Relaxed structures from a DFT study of interstitial H in amorphous In-Ga-Zn oxide (In:Ga:Zn = 1:1:4)

They can include metastable forms and reference structures, such as a clean host or a free molecule. Learned potentials proposed many of the starting structures, and made any amorphous part.

A periodic cell (Ga12HIn12O84Zn48, charge +1), relaxed in r2SCAN:
157
Lattice="12.4919 0 0 0 12.4919 0 0 0 12.4919" pbc="T T T"
Zn 0.618 6.983 0.081
O 1.848 0.28 0.187
Ga 2.501 2.015 0.156
O 3.008 4.648 0.179
Zn 5.423 10.844 0.242
O 9.646 5.888 0.301
In 7.466 6.318 0.356
Zn 3.9 6.395 0.409
O 5.41 7.518 0.376
O 5.677 0.274 0.457
O 6.414 4.562 0.485
O 11.276 0.792 0.723
O 8.541 2.21 0.829
O 9.67 9.027 0.896
O 8.453 11.812 1.028
Zn 11.677 9.566 1.334
Zn 2.736 11.34 1.345
Zn 0.342 0.198 1.605
Ga 7.36 3.387 1.573
O 3.274 2.389 1.819
O 0.859 10.783 1.804
In 9.668 0.81 2
Ga 3.114 4.222 1.968
O 0.28 6.773 2.003
Zn 5.026 1.138 2.069
Zn 10.182 5.283 2.065
O 7.359 7.384 2.147
Zn 5.578 8.307 2.149
O 5.669 10.241 2.088
O 3.837 5.944 2.4
Ga 8.92 8.338 2.452
Zn 7.416 11.128 2.492
O 8.349 4.534 2.633
O 6.04 2.663 2.655
O 3.567 12.398 2.751
O 0.706 1.449 3.137
O 9.831 6.918 3.086
O 10.751 11.915 3.144
O 1.758 4.427 3.211
In 1.951 6.66 3.182
O 11.625 9.189 3.255
Zn 0.157 3.293 3.488
O 2.21 8.737 3.469
O 8.414 9.764 3.516
Ga 0.837 9.922 3.47
O 11.043 4.309 3.55
Zn 11.613 7.246 3.595
Zn 4.861 11.235 3.592
Zn 2.634 1.418 3.677
O 8.977 1.758 3.737
Zn 7.7 6.02 3.694
O 6.499 12.403 3.685
Zn 9.264 3.585 4.132
O 5.14 8.272 4.098
Zn 10.209 10.372 4.111
Zn 12.126 0.2 4.206
Zn 4.769 6.356 4.209
Ga 5.733 3.345 4.354
O 6.102 5.106 4.539
Ga 7.613 0.951 4.709
O 3.945 2.902 4.707
Zn 6.916 8.971 4.754
O 0.694 11.079 4.848
O 2.943 6.302 5.02
O 7.82 7.363 5.026
Zn 3.465 8.885 4.961
Zn 2.44 4.246 5.141
O 3.974 10.806 5.278
O 6.844 2.435 5.531
O 0.45 3.64 5.529
O 11.763 6.926 5.525
O 2.282 1.046 5.701
O 9.148 4.732 5.779
In 11.262 4.881 5.912
Zn 2.242 11.608 5.892
O 8.646 0.086 5.956
O 11.704 0.633 6.021
O 10.459 9.888 6.013
O 6.931 10.241 6.166
Zn 3.939 1.802 6.355
Zn 0.647 1.91 6.386
Ga 5.343 11.005 6.534
Ga 10.968 8.189 6.643
O 2.556 8.465 6.61
In 7.942 6.383 6.74
Zn 11.855 11.18 6.707
Ga 10.038 0.907 6.831
Zn 8.77 10.823 6.817
O 5.143 0.306 6.944
Zn 8.082 3.33 6.933
Ga 2.767 6.619 6.919
O 2.77 4.669 7.032
O 10.049 2.662 7.259
O 9.601 7.413 7.572
O 1.156 11.227 7.562
O 6.867 4.802 7.657
Zn 4.849 4.585 7.85
O 4.377 6.554 7.868
O 10.307 11.902 7.932
O 11.947 4.928 8.028
O 4.675 10.15 8.045
O 4.524 2.607 8.133
Zn 1.298 4.146 8.143
O 12.021 8.575 8.166
In 1.546 9.217 8.234
H 7.207 9.826 8.176
Ga 5.96 1.361 8.265
O 7.638 1.956 8.312
O 0.603 2.185 8.366
O 7.048 7.559 8.414
Zn 5.182 8.284 8.357
Zn 11.292 3.119 8.652
O 1.728 6.987 8.698
O 7.969 10.205 8.652
Zn 0.842 0.251 8.807
Zn 4.013 11.685 8.897
In 12.143 6.668 9.254
In 8.921 8.356 9.404
O 5.669 0.033 9.603
O 2.701 0.365 9.58
Zn 3.098 2.464 9.573
In 7.016 5.748 9.618
O 2.347 4.302 9.783
Zn 10.178 11.872 9.833
In 3.362 6.267 9.924
Zn 7.273 11.488 10.039
In 8.45 2.465 10.194
O 8.577 4.555 10.206
O 5.122 5.071 10.15
O 4.383 8.206 10.175
O 1.474 9.945 10.248
O 10.337 7.074 10.262
O 12.13 12.262 10.342
O 10.606 2.865 10.451
O 10.005 10.016 10.601
O 8.643 0.293 10.661
Zn 12.018 9.95 10.724
O 7.592 7.347 11.015
Zn 10.256 5.058 11.061
Zn 2.113 11.677 11.086
Zn 5.187 0.966 11.225
O 6.628 2.306 11.184
O 12.336 5.657 11.196
Zn 5.977 8.492 11.249
Zn 2.927 8.963 11.318
O 3.833 2.304 11.396
In 11.861 1.558 11.454
Zn 1.378 4.508 11.479
O 6.874 10.23 11.52
Zn 5.301 3.75 11.579
O 2.42 7.158 11.786
O 0.917 2.755 12.089
Zn 10.376 7.644 12.133
O 12.121 8.657 12.199
Zn 8.807 10.382 12.226
O 3.525 10.572 12.213
Zn 7.57 0.774 12.419

A periodic cell (Ga12HIn12O84Zn48, charge +1), relaxed in HSE06:
157
Lattice="12.4919 0 0 0 12.4919 0 0 0 12.4919" pbc="T T T"
Ga 2.496 2.028 0.137
Zn 0.633 6.981 0.086
O 1.851 0.294 0.193
O 2.973 4.665 0.183
Zn 5.419 10.854 0.241
O 9.622 5.876 0.298
O 5.686 0.281 0.44
In 7.45 6.316 0.355
Zn 3.888 6.407 0.41
O 5.416 7.513 0.382
O 6.432 4.554 0.492
O 11.277 0.847 0.746
O 8.54 2.197 0.854
O 9.658 9.015 0.895
O 8.463 11.807 1.035
Zn 11.668 9.565 1.335
Zn 2.725 11.347 1.34
Zn 0.343 0.219 1.602
Ga 7.365 3.378 1.585
O 3.261 2.409 1.798
O 0.851 10.795 1.807
In 9.667 0.801 2.008
Zn 4.986 1.171 2.012
Ga 3.087 4.237 1.958
O 0.308 6.774 2.019
Zn 10.155 5.273 2.071
O 7.36 7.366 2.143
O 5.668 10.25 2.084
Zn 5.589 8.32 2.152
O 3.819 5.952 2.394
Ga 8.914 8.321 2.447
Zn 7.424 11.119 2.499
O 6.044 2.64 2.652
O 8.347 4.513 2.655
O 3.573 12.415 2.739
O 9.835 6.915 3.077
O 10.747 11.912 3.146
O 0.7 1.452 3.152
O 1.761 4.436 3.222
In 1.964 6.674 3.19
O 11.629 9.188 3.25
Zn 0.162 3.306 3.496
O 2.201 8.744 3.477
O 8.417 9.738 3.516
Ga 0.831 9.928 3.465
O 11.045 4.312 3.558
Zn 11.611 7.247 3.588
Zn 4.875 11.274 3.59
Zn 2.626 1.415 3.68
O 8.996 1.742 3.748
Zn 7.672 6.003 3.691
O 6.537 12.368 3.726
Zn 9.283 3.572 4.143
O 5.144 8.27 4.101
Zn 10.21 10.358 4.106
Zn 12.118 0.196 4.211
Zn 4.761 6.359 4.205
Ga 5.73 3.325 4.342
O 6.073 5.085 4.507
Ga 7.631 0.946 4.718
O 3.946 2.891 4.707
Zn 6.928 8.953 4.773
O 0.691 11.077 4.845
O 2.938 6.317 5.022
O 7.801 7.328 5.037
Zn 3.464 8.896 4.959
Zn 2.449 4.255 5.14
O 3.981 10.812 5.274
O 6.854 2.435 5.516
O 0.447 3.655 5.54
O 11.755 6.934 5.526
O 2.278 1.042 5.705
O 9.178 4.722 5.804
In 11.276 4.902 5.907
Zn 2.235 11.605 5.893
O 8.646 0.088 5.98
O 11.699 0.636 6.026
O 10.468 9.883 6.016
O 6.928 10.221 6.191
Zn 3.939 1.789 6.35
Zn 0.642 1.914 6.378
Ga 5.343 10.998 6.534
O 2.559 8.47 6.62
In 7.971 6.375 6.75
Ga 10.973 8.192 6.651
Zn 11.856 11.186 6.708
Ga 10.042 0.895 6.849
Zn 8.778 10.822 6.826
O 5.141 0.298 6.948
Zn 8.079 3.327 6.939
Ga 2.773 6.629 6.923
O 2.78 4.685 7.024
O 10.031 2.634 7.302
O 6.868 4.816 7.646
O 9.598 7.43 7.571
O 1.153 11.22 7.569
Zn 4.848 4.59 7.837
O 4.375 6.559 7.876
O 10.316 11.892 7.94
O 11.948 4.939 8.025
O 4.671 10.151 8.039
O 4.521 2.604 8.128
Zn 1.304 4.16 8.13
O 12.025 8.556 8.178
In 1.533 9.213 8.226
H 7.228 9.824 8.157
Ga 5.948 1.357 8.26
O 7.614 1.964 8.315
O 0.618 2.202 8.354
O 7.062 7.547 8.421
Zn 5.192 8.287 8.361
Zn 11.303 3.123 8.649
O 1.728 6.989 8.698
O 7.976 10.187 8.657
Zn 0.846 0.263 8.816
Zn 4.026 11.688 8.903
In 12.15 6.656 9.26
In 8.917 8.343 9.403
O 5.676 0.038 9.601
O 2.701 0.355 9.59
Zn 3.1 2.473 9.573
In 7.012 5.747 9.607
O 2.357 4.32 9.77
Zn 10.198 11.868 9.845
In 3.366 6.277 9.914
Zn 7.277 11.481 10.033
In 8.45 2.461 10.17
O 8.56 4.547 10.177
O 5.128 5.092 10.159
O 4.391 8.204 10.175
O 1.453 9.938 10.237
O 10.339 7.075 10.253
O 12.127 12.32 10.348
O 10.593 2.873 10.45
O 10.008 10.005 10.598
O 8.645 0.294 10.651
Zn 12.004 9.871 10.704
O 7.594 7.328 11.018
Zn 10.224 5.061 11.054
Zn 2.088 11.68 11.091
Zn 5.199 0.985 11.215
O 6.649 2.309 11.179
O 12.337 5.67 11.191
Zn 5.985 8.478 11.254
Zn 2.929 8.972 11.297
O 3.84 2.317 11.393
In 11.836 1.583 11.467
Zn 1.373 4.509 11.456
O 6.87 10.228 11.518
Zn 5.336 3.754 11.563
O 2.428 7.165 11.771
O 0.918 2.751 12.052
Zn 10.364 7.627 12.135
O 12.108 8.634 12.215
Zn 8.797 10.37 12.23
O 3.515 10.579 12.207
Zn 7.589 0.772 12.418

A periodic cell (Ga12HIn12O84Zn48, charge -1), relaxed in r2SCAN:
157
Lattice="12.4919 0 0 0 12.4919 0 0 0 12.4919" pbc="T T T"
Ga 2.556 1.973 0.064
O 2.961 4.62 0.124
Zn 0.6 6.995 0.065
O 2.052 0.187 0.199
O 9.628 5.949 0.297
O 5.441 7.416 0.34
Zn 5.432 10.764 0.34
O 5.663 0.206 0.396
O 6.425 4.531 0.446
In 7.434 6.325 0.365
Zn 3.843 6.405 0.366
O 3.705 9.877 0.416
O 11.344 0.872 0.768
O 8.554 2.173 0.835
O 9.633 9.047 0.94
O 8.486 11.823 1.042
Zn 11.598 9.645 1.367
Zn 2.778 11.196 1.393
Zn 0.477 0.244 1.507
Ga 7.355 3.357 1.534
O 3.292 2.378 1.743
O 0.819 10.807 1.815
Zn 4.971 1.14 1.946
Ga 3.087 4.204 1.906
In 9.703 0.814 2.011
Zn 10.163 5.281 2.038
O 0.256 6.702 1.99
Zn 5.49 8.351 2.055
O 7.321 7.389 2.158
O 5.841 10.25 2.22
O 3.8 5.927 2.339
Ga 8.888 8.317 2.479
O 6.056 2.586 2.611
O 8.339 4.495 2.613
Zn 7.546 11.144 2.562
O 3.62 12.389 2.761
O 0.755 1.448 3.097
O 9.79 6.885 3.112
O 10.73 11.833 3.096
O 1.766 4.386 3.182
In 1.933 6.631 3.166
O 11.604 9.157 3.282
Zn 0.152 3.279 3.462
O 11.031 4.281 3.497
O 2.153 8.698 3.474
Ga 0.811 9.904 3.456
Zn 11.596 7.21 3.562
O 8.448 9.723 3.592
Zn 2.671 1.391 3.673
Zn 7.684 5.985 3.685
Zn 4.964 11.312 3.652
O 9.092 1.693 3.826
O 6.644 12.371 3.789
O 5.042 8.237 4.007
Zn 12.14 0.165 4.077
Zn 9.259 3.56 4.12
Zn 4.758 6.327 4.144
Zn 10.22 10.35 4.169
Ga 5.75 3.275 4.309
O 6.064 5.049 4.453
O 3.959 2.856 4.672
Zn 6.785 8.967 4.653
Ga 7.715 0.914 4.827
O 0.688 11.076 4.822
Zn 3.439 8.907 4.934
O 2.94 6.258 4.988
O 7.671 7.355 4.998
Zn 2.46 4.223 5.12
O 3.946 10.819 5.272
O 6.95 2.478 5.486
O 0.445 3.664 5.485
O 11.737 6.927 5.5
O 2.277 1.041 5.687
O 9.126 4.805 5.714
O 11.705 0.649 5.866
In 11.238 4.872 5.904
Zn 2.229 11.6 5.912
O 8.714 0.037 6.139
O 10.426 9.947 6.092
O 6.768 10.179 6.113
Zn 0.633 1.919 6.323
Zn 3.932 1.768 6.353
Ga 10.981 8.207 6.628
O 2.533 8.439 6.571
Ga 5.252 11.035 6.608
Zn 11.882 11.204 6.641
O 5.334 0.381 6.723
In 7.926 6.445 6.727
Zn 8.517 10.678 6.768
Ga 10.154 0.94 6.856
Zn 8.119 3.392 6.912
Ga 2.778 6.607 6.892
O 2.762 4.664 7.013
O 10.088 2.743 7.115
O 9.588 7.451 7.53
O 1.144 11.184 7.532
O 6.9 4.847 7.651
O 4.392 6.577 7.844
Zn 4.874 4.603 7.858
O 11.919 4.965 8.013
O 4.582 2.629 8.059
Zn 1.275 4.144 8.117
O 12.049 8.559 8.12
O 4.528 10.186 8.068
Ga 6.011 1.368 8.15
In 1.583 9.211 8.237
O 10.898 12.334 8.18
O 7.676 2.019 8.287
O 0.498 2.247 8.272
O 7.05 7.598 8.425
Zn 5.204 8.352 8.356
Zn 11.238 3.154 8.621
Zn 0.638 0.273 8.701
O 1.731 6.964 8.67
O 8.377 10.414 8.693
In 12.141 6.7 9.236
O 2.579 0.533 9.301
In 8.893 8.449 9.343
Zn 3.97 11.567 9.281
O 5.712 0.059 9.468
Zn 3.07 2.431 9.477
In 7.055 5.771 9.619
Zn 9.879 11.614 9.599
O 2.356 4.292 9.745
In 3.362 6.277 9.902
Zn 7.202 11.394 9.942
O 5.146 5.074 10.111
In 8.457 2.421 10.198
O 8.607 4.538 10.196
O 10.316 7.141 10.225
O 4.378 8.208 10.173
O 1.512 9.859 10.258
O 10.591 2.76 10.396
O 12.477 12.148 10.556
O 8.599 0.247 10.652
O 10.102 10.03 10.746
Zn 12.099 10.078 10.852
H 3.729 11.265 10.896
Zn 1.988 11.833 10.894
Zn 10.229 5.164 11.044
O 7.607 7.352 11.015
Zn 5.223 0.913 11.144
O 6.65 2.28 11.207
O 12.298 5.638 11.167
Zn 5.967 8.476 11.246
O 3.882 2.28 11.31
In 11.824 1.464 11.395
Zn 1.338 4.453 11.42
Zn 2.942 9.014 11.378
Zn 5.316 3.728 11.52
O 6.868 10.217 11.51
O 2.386 7.13 11.735
O 0.951 2.642 11.964
Zn 10.341 7.749 12.09
Zn 8.8 10.414 12.226
O 12.116 8.679 12.27
Zn 7.577 0.724 12.401

A periodic cell (Ga12HIn12O84Zn48, charge -1), relaxed in HSE06:
157
Lattice="12.4919 0 0 0 12.4919 0 0 0 12.4919" pbc="T T T"
Ga 2.55 1.995 0.058
O 2.913 4.638 0.14
Zn 0.611 7.008 0.062
O 2.05 0.209 0.203
O 9.608 5.971 0.29
Zn 5.434 10.771 0.345
O 5.666 0.213 0.391
O 6.448 4.529 0.441
In 7.423 6.328 0.364
Zn 3.829 6.412 0.371
O 5.439 7.413 0.353
O 3.7 9.895 0.406
O 11.341 0.887 0.773
O 8.552 2.165 0.852
O 9.629 9.052 0.941
O 8.489 11.824 1.055
Zn 11.601 9.64 1.372
Zn 2.772 11.21 1.386
Zn 0.475 0.258 1.512
Ga 7.359 3.353 1.539
O 3.281 2.398 1.734
O 0.82 10.818 1.824
Zn 4.954 1.16 1.924
Ga 3.062 4.216 1.908
In 9.705 0.809 2.011
Zn 10.14 5.281 2.028
O 0.292 6.72 1.998
Zn 5.5 8.355 2.066
O 7.326 7.38 2.153
O 5.839 10.253 2.222
O 3.787 5.931 2.34
Ga 8.889 8.309 2.469
O 6.054 2.586 2.605
O 8.339 4.486 2.619
Zn 7.546 11.135 2.574
O 3.624 12.403 2.758
O 0.747 1.451 3.108
O 9.797 6.888 3.098
O 10.728 11.84 3.102
O 1.766 4.4 3.197
In 1.949 6.646 3.174
O 11.614 9.158 3.28
Zn 0.155 3.292 3.464
O 11.032 4.281 3.469
O 2.148 8.705 3.494
Ga 0.813 9.911 3.457
Zn 11.597 7.211 3.55
O 8.454 9.705 3.587
Zn 2.664 1.391 3.677
Zn 7.667 5.978 3.676
Zn 4.968 11.333 3.651
O 9.101 1.688 3.819
O 6.66 12.363 3.805
O 5.049 8.232 4.018
Zn 12.136 0.164 4.091
Zn 9.285 3.558 4.114
Zn 4.75 6.324 4.15
Zn 10.224 10.342 4.159
Ga 5.752 3.267 4.301
O 6.051 5.039 4.433
O 3.964 2.857 4.675
Zn 6.803 8.944 4.667
Ga 7.73 0.916 4.823
O 0.688 11.075 4.823
Zn 3.442 8.911 4.943
O 2.936 6.272 4.993
O 7.67 7.324 5.01
Zn 2.459 4.233 5.122
O 3.952 10.822 5.273
O 6.956 2.475 5.472
O 0.425 3.675 5.489
O 11.731 6.927 5.495
O 2.276 1.045 5.691
O 9.157 4.792 5.729
O 11.706 0.647 5.879
In 11.249 4.891 5.912
Zn 2.225 11.605 5.912
O 8.718 0.037 6.14
O 10.434 9.939 6.086
O 6.775 10.18 6.104
Zn 3.938 1.764 6.347
Zn 0.628 1.926 6.319
Ga 10.98 8.206 6.622
O 2.551 8.44 6.597
Ga 5.262 11.031 6.6
Zn 11.882 11.204 6.649
O 5.324 0.374 6.739
In 7.952 6.424 6.728
Zn 8.516 10.682 6.774
Ga 10.156 0.925 6.864
Zn 8.117 3.375 6.915
Ga 2.778 6.607 6.901
O 2.745 4.675 7.008
O 10.07 2.715 7.137
O 9.586 7.457 7.519
O 1.147 11.172 7.535
O 6.913 4.849 7.648
Zn 4.884 4.602 7.87
O 4.387 6.565 7.851
O 11.908 4.968 8.018
O 4.579 2.63 8.06
Zn 1.27 4.155 8.121
O 12.053 8.535 8.109
O 4.566 10.183 8.066
Ga 5.997 1.361 8.16
In 1.566 9.201 8.234
O 10.887 12.308 8.177
O 7.653 2.015 8.297
O 0.507 2.249 8.266
O 7.065 7.575 8.424
Zn 5.211 8.338 8.356
Zn 11.24 3.14 8.617
Zn 0.649 0.271 8.706
O 1.726 6.959 8.673
O 8.371 10.394 8.699
In 12.141 6.696 9.235
O 2.584 0.532 9.31
In 8.884 8.437 9.324
Zn 3.974 11.563 9.265
O 5.705 0.061 9.479
Zn 3.075 2.435 9.484
In 7.063 5.76 9.613
Zn 9.864 11.605 9.602
O 2.359 4.303 9.744
In 3.362 6.28 9.895
Zn 7.191 11.382 9.947
O 5.155 5.084 10.108
In 8.458 2.409 10.184
O 8.612 4.525 10.175
O 10.312 7.156 10.207
O 4.387 8.195 10.168
O 1.51 9.856 10.241
O 10.577 2.698 10.375
O 8.581 0.234 10.65
O 12.479 12.161 10.562
O 10.106 10.03 10.755
Zn 12.104 10.085 10.853
H 3.725 11.245 10.891
Zn 1.99 11.848 10.899
Zn 10.197 5.208 11.038
O 7.6 7.327 11.013
Zn 5.224 0.927 11.148
O 6.666 2.279 11.202
O 12.289 5.657 11.158
O 3.886 2.297 11.317
Zn 5.968 8.459 11.253
In 11.821 1.462 11.404
Zn 1.323 4.456 11.407
Zn 2.954 9.022 11.361
Zn 5.35 3.729 11.503
O 6.862 10.206 11.514
O 2.395 7.135 11.72
O 0.944 2.641 11.945
Zn 10.333 7.776 12.072
Zn 8.793 10.419 12.229
O 12.115 8.684 12.273
Zn 7.584 0.724 12.408

A periodic cell (Ga12HIn12O84Zn48, charge +1), relaxed in r2SCAN:
157
Lattice="12.4919 0 0 0 12.4919 0 0 0 12.4919" pbc="T T T"
Zn 0.655 6.993 0.114
O 1.861 0.27 0.198
Ga 2.536 1.992 0.165
O 3.098 4.639 0.158
In 7.476 6.39 0.241
Zn 5.442 10.854 0.241
O 9.633 5.904 0.275
O 5.46 7.546 0.296
O 6.443 4.624 0.446
Zn 3.962 6.399 0.407
O 5.699 0.279 0.462
O 11.284 0.832 0.756
O 8.538 2.208 0.843
O 9.678 9.03 0.904
O 8.46 11.824 1.053
Zn 11.646 9.609 1.386
Zn 2.743 11.33 1.361
Ga 7.353 3.417 1.529
Zn 0.353 0.198 1.608
O 3.289 2.381 1.826
O 0.864 10.786 1.834
In 9.668 0.813 2.027
Ga 3.151 4.213 1.957
Zn 10.168 5.268 2.043
O 0.272 6.746 2.021
Zn 5.076 1.127 2.096
O 7.371 7.385 2.082
Zn 5.599 8.31 2.112
O 5.669 10.241 2.091
O 3.855 5.947 2.39
Ga 8.919 8.341 2.461
Zn 7.409 11.141 2.505
O 6.022 2.723 2.626
O 8.352 4.513 2.63
O 3.582 12.399 2.75
O 9.842 6.909 3.04
O 0.713 1.433 3.145
O 10.746 11.874 3.133
O 1.772 4.41 3.184
In 1.956 6.641 3.174
O 11.613 9.177 3.297
Zn 0.153 3.281 3.456
O 11.034 4.284 3.513
O 2.192 8.714 3.489
O 8.406 9.772 3.505
Ga 0.827 9.907 3.493
Zn 7.675 6.023 3.613
Zn 11.602 7.231 3.616
Zn 4.859 11.225 3.602
Zn 2.642 1.407 3.674
O 6.477 12.451 3.659
O 8.999 1.712 3.797
Zn 9.266 3.559 4.11
O 5.123 8.255 4.066
Zn 12.118 0.175 4.192
Zn 4.763 6.345 4.212
Zn 10.184 10.369 4.164
Ga 5.747 3.354 4.348
O 6.122 5.12 4.562
Ga 7.608 0.92 4.75
O 3.959 2.907 4.708
Zn 6.885 8.973 4.732
O 7.865 7.392 4.923
O 0.675 11.062 4.87
O 2.935 6.278 5.015
Zn 3.454 8.871 4.967
Zn 2.416 4.214 5.121
O 3.932 10.801 5.261
O 6.847 2.437 5.532
O 0.418 3.61 5.495
O 11.681 6.9 5.553
O 2.274 1.052 5.709
O 9.139 4.721 5.76
In 11.251 4.838 5.922
Zn 2.216 11.611 5.907
O 8.595 0.04 6.031
O 11.672 0.615 5.994
O 10.397 9.877 6.059
O 6.854 10.289 6.074
Zn 3.929 1.82 6.358
Zn 0.612 1.888 6.369
Ga 5.288 11.007 6.538
In 7.937 6.376 6.616
O 2.585 8.425 6.648
Ga 10.885 8.166 6.666
Zn 11.806 11.168 6.725
Ga 10.02 0.883 6.833
Zn 8.092 3.338 6.921
Ga 2.704 6.557 6.914
Zn 8.628 10.764 6.944
O 5.123 0.32 6.95
O 2.671 4.631 7.013
O 10.045 2.657 7.223
O 6.889 4.875 7.649
O 9.483 7.433 7.623
O 1.118 11.219 7.574
Zn 4.857 4.576 7.905
O 4.296 6.484 7.882
O 11.923 4.909 8.048
O 4.475 10.209 8.001
O 10.357 11.947 7.985
O 4.536 2.622 8.138
O 6.753 7.689 8.06
H 7.204 8.567 8.117
Zn 1.265 4.085 8.174
Zn 4.872 8.341 8.233
O 11.969 8.536 8.17
In 1.501 9.214 8.231
Ga 5.972 1.36 8.259
O 7.626 2.017 8.321
O 0.545 2.165 8.354
Zn 11.247 3.098 8.653
O 1.712 6.995 8.726
O 8.036 10.054 8.684
Zn 0.804 0.244 8.82
Zn 3.991 11.775 8.884
In 12.177 6.636 9.28
In 9.199 8.538 9.489
O 5.7 0.021 9.591
O 2.669 0.42 9.584
Zn 3.115 2.463 9.592
In 7.062 5.794 9.552
O 2.356 4.295 9.79
In 3.363 6.258 9.937
Zn 7.304 11.369 9.92
Zn 10.174 11.916 9.87
O 5.168 5.098 10.122
O 4.354 8.218 10.137
In 8.443 2.478 10.212
O 8.594 4.578 10.191
O 10.413 7.099 10.32
O 1.507 9.963 10.251
O 12.154 12.274 10.402
O 10.605 2.874 10.474
O 8.599 0.295 10.648
O 10.13 10.107 10.732
O 7.6 7.408 10.819
Zn 12.114 10.068 10.864
Zn 10.274 5.049 11.064
Zn 5.976 8.55 11.143
Zn 2.167 11.696 11.088
Zn 5.242 0.965 11.217
O 6.632 2.344 11.206
O 12.367 5.646 11.236
Zn 2.932 8.966 11.321
O 3.863 2.287 11.401
In 11.88 1.585 11.484
Zn 1.42 4.509 11.51
O 6.893 10.239 11.531
Zn 5.296 3.781 11.574
O 2.452 7.154 11.81
O 0.955 2.758 12.113
Zn 10.469 7.636 12.208
O 3.539 10.571 12.223
O 12.18 8.685 12.273
Zn 8.811 10.408 12.26
Zn 7.594 0.757 12.409

A periodic cell (Ga12HIn12O84Zn48, charge +1), relaxed in HSE06:
157
Lattice="12.4919 0 0 0 12.4919 0 0 0 12.4919" pbc="T T T"
Ga 2.534 2.01 0.147
Zn 0.667 7.001 0.113
O 1.871 0.284 0.205
O 3.039 4.654 0.171
Zn 5.442 10.861 0.244
O 9.613 5.906 0.271
In 7.463 6.384 0.251
O 5.46 7.53 0.306
O 5.707 0.284 0.446
O 6.463 4.611 0.444
Zn 3.941 6.402 0.409
O 11.288 0.872 0.775
O 8.537 2.197 0.866
O 9.667 9.023 0.904
O 8.469 11.821 1.06
Zn 11.64 9.607 1.389
Zn 2.736 11.337 1.36
Ga 7.357 3.408 1.54
Zn 0.36 0.22 1.607
O 3.276 2.398 1.81
O 0.859 10.799 1.839
In 9.669 0.806 2.031
Ga 3.117 4.224 1.954
Zn 10.144 5.265 2.045
O 0.301 6.753 2.031
Zn 5.048 1.148 2.054
O 7.369 7.373 2.082
Zn 5.604 8.318 2.116
O 5.67 10.247 2.091
O 3.836 5.948 2.386
Ga 8.913 8.328 2.454
Zn 7.415 11.134 2.512
O 6.023 2.708 2.622
O 8.349 4.5 2.643
O 3.589 12.414 2.742
O 9.844 6.91 3.033
O 10.739 11.873 3.133
O 0.706 1.437 3.159
O 1.769 4.42 3.2
In 1.967 6.654 3.181
O 11.618 9.177 3.293
Zn 0.154 3.292 3.468
O 11.035 4.29 3.511
O 2.183 8.721 3.493
O 8.407 9.75 3.503
Ga 0.823 9.914 3.489
Zn 7.652 6.01 3.616
Zn 11.601 7.232 3.603
Zn 4.872 11.258 3.602
Zn 2.634 1.407 3.676
O 6.505 12.434 3.681
O 9.015 1.704 3.801
Zn 9.284 3.554 4.115
O 5.124 8.251 4.07
Zn 12.108 0.17 4.197
Zn 4.754 6.345 4.21
Zn 10.184 10.357 4.155
Ga 5.742 3.338 4.339
O 6.099 5.102 4.535
O 3.958 2.901 4.71
Zn 6.893 8.954 4.746
Ga 7.624 0.92 4.752
O 7.852 7.362 4.939
O 0.672 11.06 4.867
O 2.931 6.292 5.016
Zn 3.45 8.878 4.965
Zn 2.42 4.226 5.124
O 3.934 10.806 5.255
O 6.854 2.437 5.518
O 0.406 3.622 5.509
O 11.679 6.907 5.549
O 2.269 1.051 5.713
O 9.168 4.715 5.782
In 11.264 4.862 5.922
Zn 2.208 11.612 5.905
O 8.592 0.043 6.044
O 11.666 0.616 5.999
O 10.406 9.871 6.056
O 6.847 10.278 6.081
Zn 3.927 1.812 6.354
Zn 0.605 1.891 6.367
Ga 5.284 10.999 6.535
In 7.972 6.373 6.632
Ga 10.896 8.17 6.666
O 2.574 8.428 6.652
Zn 11.807 11.171 6.725
Ga 10.02 0.87 6.844
Zn 8.091 3.334 6.925
Ga 2.709 6.568 6.917
Zn 8.625 10.759 6.943
O 5.11 0.309 6.961
O 2.666 4.653 7.008
O 10.024 2.628 7.261
O 6.901 4.893 7.648
O 9.493 7.445 7.622
O 1.117 11.213 7.579
Zn 4.867 4.584 7.912
O 4.293 6.49 7.887
O 4.473 10.204 7.994
O 10.36 11.935 7.986
O 4.532 2.624 8.134
O 11.92 4.921 8.051
O 6.774 7.686 8.073
H 7.219 8.562 8.124
Zn 1.265 4.101 8.168
Zn 4.894 8.34 8.245
O 11.98 8.523 8.168
In 1.494 9.212 8.226
Ga 5.958 1.358 8.258
O 7.599 2.024 8.323
O 0.559 2.173 8.347
Zn 11.258 3.097 8.649
O 1.71 7.001 8.731
O 8.045 10.045 8.691
Zn 0.81 0.247 8.831
Zn 4.004 11.778 8.876
In 12.181 6.637 9.283
In 9.201 8.536 9.485
O 5.701 0.025 9.59
O 2.674 0.412 9.594
Zn 3.114 2.47 9.595
In 7.071 5.784 9.554
O 2.363 4.312 9.781
In 3.363 6.266 9.928
Zn 7.301 11.362 9.925
Zn 10.179 11.902 9.869
O 5.176 5.111 10.117
O 4.364 8.21 10.14
In 8.45 2.466 10.186
O 8.595 4.563 10.164
O 1.504 9.962 10.24
O 10.413 7.107 10.306
O 12.15 12.288 10.412
O 10.596 2.85 10.465
O 8.602 0.29 10.64
O 10.129 10.094 10.729
O 7.602 7.379 10.829
Zn 12.114 10.046 10.859
Zn 10.249 5.065 11.059
Zn 2.166 11.699 11.098
Zn 5.253 0.982 11.212
O 6.659 2.34 11.196
O 12.359 5.661 11.23
Zn 5.986 8.526 11.154
Zn 2.938 8.973 11.302
O 3.874 2.305 11.399
In 11.859 1.583 11.49
Zn 5.34 3.778 11.548
Zn 1.4 4.505 11.488
O 6.888 10.229 11.531
O 2.458 7.161 11.794
O 0.955 2.739 12.058
Zn 10.457 7.638 12.2
O 3.535 10.574 12.223
O 12.171 8.681 12.281
Zn 8.802 10.4 12.264
Zn 7.612 0.758 12.409
